Relaxed structures: P-3m1 Hf2N2S(0001) on Pn-3m Cu2O(111)

3 cells of Hf2N2S(0001) on 1 of Cu2O(111), with [01-10] along [10-1]; the film is strained by −3.0% and −3.0% in the plane and +2.3% along its normal. The learned potential PET-MAD placed the film on the substrate, for up to three pairs of terminations. DFT then relaxed up to 6 Å on each side of the interface, with the rest of the substrate held and the rest of the film rigid, and the same atoms of each slab alone.

The interface (36 Cu, 24 Hf, 24 N, 18 O and 12 S atoms), relaxed in r2SCAN+rVV10:
114
Lattice="5.996 0 0 -2.998 5.1927 0 0 0 60.48" pbc="T T F"
O 2.999 1.243 6.825
Cu 1.519 0.443 7.479
Cu 4.487 0.474 7.496
Cu 2.973 2.923 7.491
Cu 0.066 2.376 7.708
O 2.997 4.707 7.982
O -0.016 3.453 9.271
Cu 3.002 4.97 9.82
Cu -0.008 5.177 9.849
Cu -1.496 2.603 9.936
Cu 1.473 2.617 9.943
O 2.985 1.713 10.456
O 0 0 11.655
Cu 0 1.731 12.267
Cu 2.998 1.731 12.267
Cu -1.499 4.327 12.267
Cu 1.499 4.327 12.267
O 0 3.462 12.879
O 2.998 1.731 14.103
Cu 1.499 0.865 14.714
Cu 4.497 0.865 14.714
Cu 0 3.462 14.714
Cu 2.998 3.462 14.714
O 0 0 15.326
O 0 3.462 16.55
Cu 0 0 17.162
Cu 2.998 0 17.162
Cu -1.499 2.596 17.162
Cu 1.499 2.596 17.162
O 2.998 1.731 17.774
O 0 0 18.998
Cu 0 1.731 19.61
Cu 2.998 1.731 19.61
Cu -1.499 4.327 19.61
Cu 1.499 4.327 19.61
O 0 3.462 20.222
O 2.998 1.731 21.446
Cu 1.499 0.865 22.058
Cu 4.497 0.865 22.058
Cu 0 3.462 22.058
Cu 2.998 3.462 22.058
O 0.002 0 22.599
O -0.005 3.462 23.891
Cu 2.918 5.187 24.408
Cu 4.447 2.588 24.516
Cu 2.97 0.021 24.559
Cu 1.522 2.607 24.577
O 2.988 1.723 25.333
O 5.844 0.037 26.219
Cu 0.056 1.823 26.571
Cu -1.639 4.31 26.586
Cu 1.35 4.318 26.759
Cu 3.582 1.692 27.167
O -0.202 3.485 27.328
N 4.315 1.696 28.973
N 1.38 0.103 29.116
N 1.55 3.522 29.188
Hf -0.556 3.515 29.363
Hf 5.428 0.049 29.779
Hf 2.397 1.771 29.806
S 3.398 0.035 31.587
S 0.354 1.83 31.558
S 3.448 3.514 31.597
Hf 1.41 0.046 33.5
Hf 4.403 1.788 33.503
Hf 1.41 3.519 33.498
N 5.408 0.056 33.984
N 2.401 1.783 33.98
N -0.586 3.515 33.999
N 1.408 0.054 35.721
N 4.406 1.785 35.721
N 1.408 3.516 35.721
Hf 5.406 0.054 36.211
Hf 2.408 1.784 36.211
Hf -0.59 3.515 36.211
S 3.408 0.051 38.125
S 0.41 1.782 38.125
S 3.408 3.513 38.125
Hf 1.409 0.053 40.038
Hf 4.407 1.784 40.038
Hf 1.409 3.515 40.038
N 5.407 0.053 40.528
N 2.409 1.784 40.528
N -0.589 3.515 40.528
N 1.408 0.054 42.259
N 4.406 1.785 42.259
N 1.408 3.516 42.259
Hf 5.406 0.054 42.749
Hf 2.408 1.784 42.749
Hf -0.59 3.515 42.749
S 3.408 0.051 44.663
S 0.41 1.782 44.663
S 3.408 3.513 44.663
Hf 1.409 0.053 46.576
Hf 4.407 1.784 46.576
Hf 1.409 3.515 46.576
N 5.407 0.053 47.066
N 2.409 1.784 47.066
N -0.589 3.515 47.066
N 1.408 0.054 48.798
N 4.406 1.785 48.798
N 1.408 3.516 48.798
Hf 5.405 0.053 49.291
Hf 2.407 1.784 49.291
Hf -0.591 3.515 49.291
S 3.41 0.051 51.2
S 0.412 1.782 51.2
S 3.41 3.513 51.2
Hf 1.407 0.052 53.111
Hf 4.405 1.783 53.111
Hf 1.407 3.514 53.111
N 5.406 0.053 53.703
N 2.408 1.784 53.703
N -0.59 3.515 53.703

The strained slab of P-3m1 Hf2N2S(0001) alone (24 Hf, 24 N and 12 S atoms), relaxed in r2SCAN+rVV10:
60
Lattice="5.996 0 0 -2.998 5.1927 0 0 0 38.4" pbc="T T F"
N 1.41 0.046 6.9
N 4.408 1.777 6.9
N 1.41 3.508 6.9
Hf 5.407 0.046 7.48
Hf 2.41 1.777 7.48
Hf -0.589 3.508 7.48
S 3.409 0.045 9.381
S 0.411 1.776 9.381
S 3.409 3.507 9.381
Hf 1.41 0.045 11.302
Hf 4.408 1.776 11.302
Hf 1.41 3.507 11.302
N 5.408 0.045 11.788
N 2.41 1.776 11.788
N -0.588 3.507 11.788
N 1.41 0.045 13.52
N 4.408 1.776 13.52
N 1.41 3.507 13.52
Hf 5.408 0.045 14.01
Hf 2.41 1.776 14.01
Hf -0.588 3.507 14.01
S 3.409 0.043 15.923
S 0.411 1.774 15.923
S 3.409 3.504 15.923
Hf 1.411 0.045 17.837
Hf 4.409 1.776 17.837
Hf 1.411 3.506 17.837
N 5.409 0.045 18.327
N 2.411 1.776 18.327
N -0.587 3.507 18.327
N 1.41 0.045 20.058
N 4.408 1.776 20.058
N 1.41 3.507 20.058
Hf 5.408 0.045 20.548
Hf 2.41 1.776 20.548
Hf -0.588 3.507 20.548
S 3.409 0.043 22.462
S 0.411 1.774 22.462
S 3.409 3.504 22.462
Hf 1.411 0.045 24.375
Hf 4.409 1.776 24.375
Hf 1.411 3.506 24.375
N 5.409 0.045 24.865
N 2.411 1.776 24.865
N -0.587 3.507 24.865
N 1.41 0.045 26.596
N 4.408 1.776 26.596
N 1.41 3.507 26.596
Hf 5.407 0.045 27.09
Hf 2.409 1.775 27.09
Hf -0.589 3.506 27.09
S 3.412 0.043 28.998
S 0.414 1.774 28.998
S 3.412 3.504 28.998
Hf 1.409 0.043 30.91
Hf 4.407 1.774 30.91
Hf 1.409 3.505 30.91
N 5.408 0.044 31.502
N 2.41 1.775 31.502
N -0.588 3.506 31.502
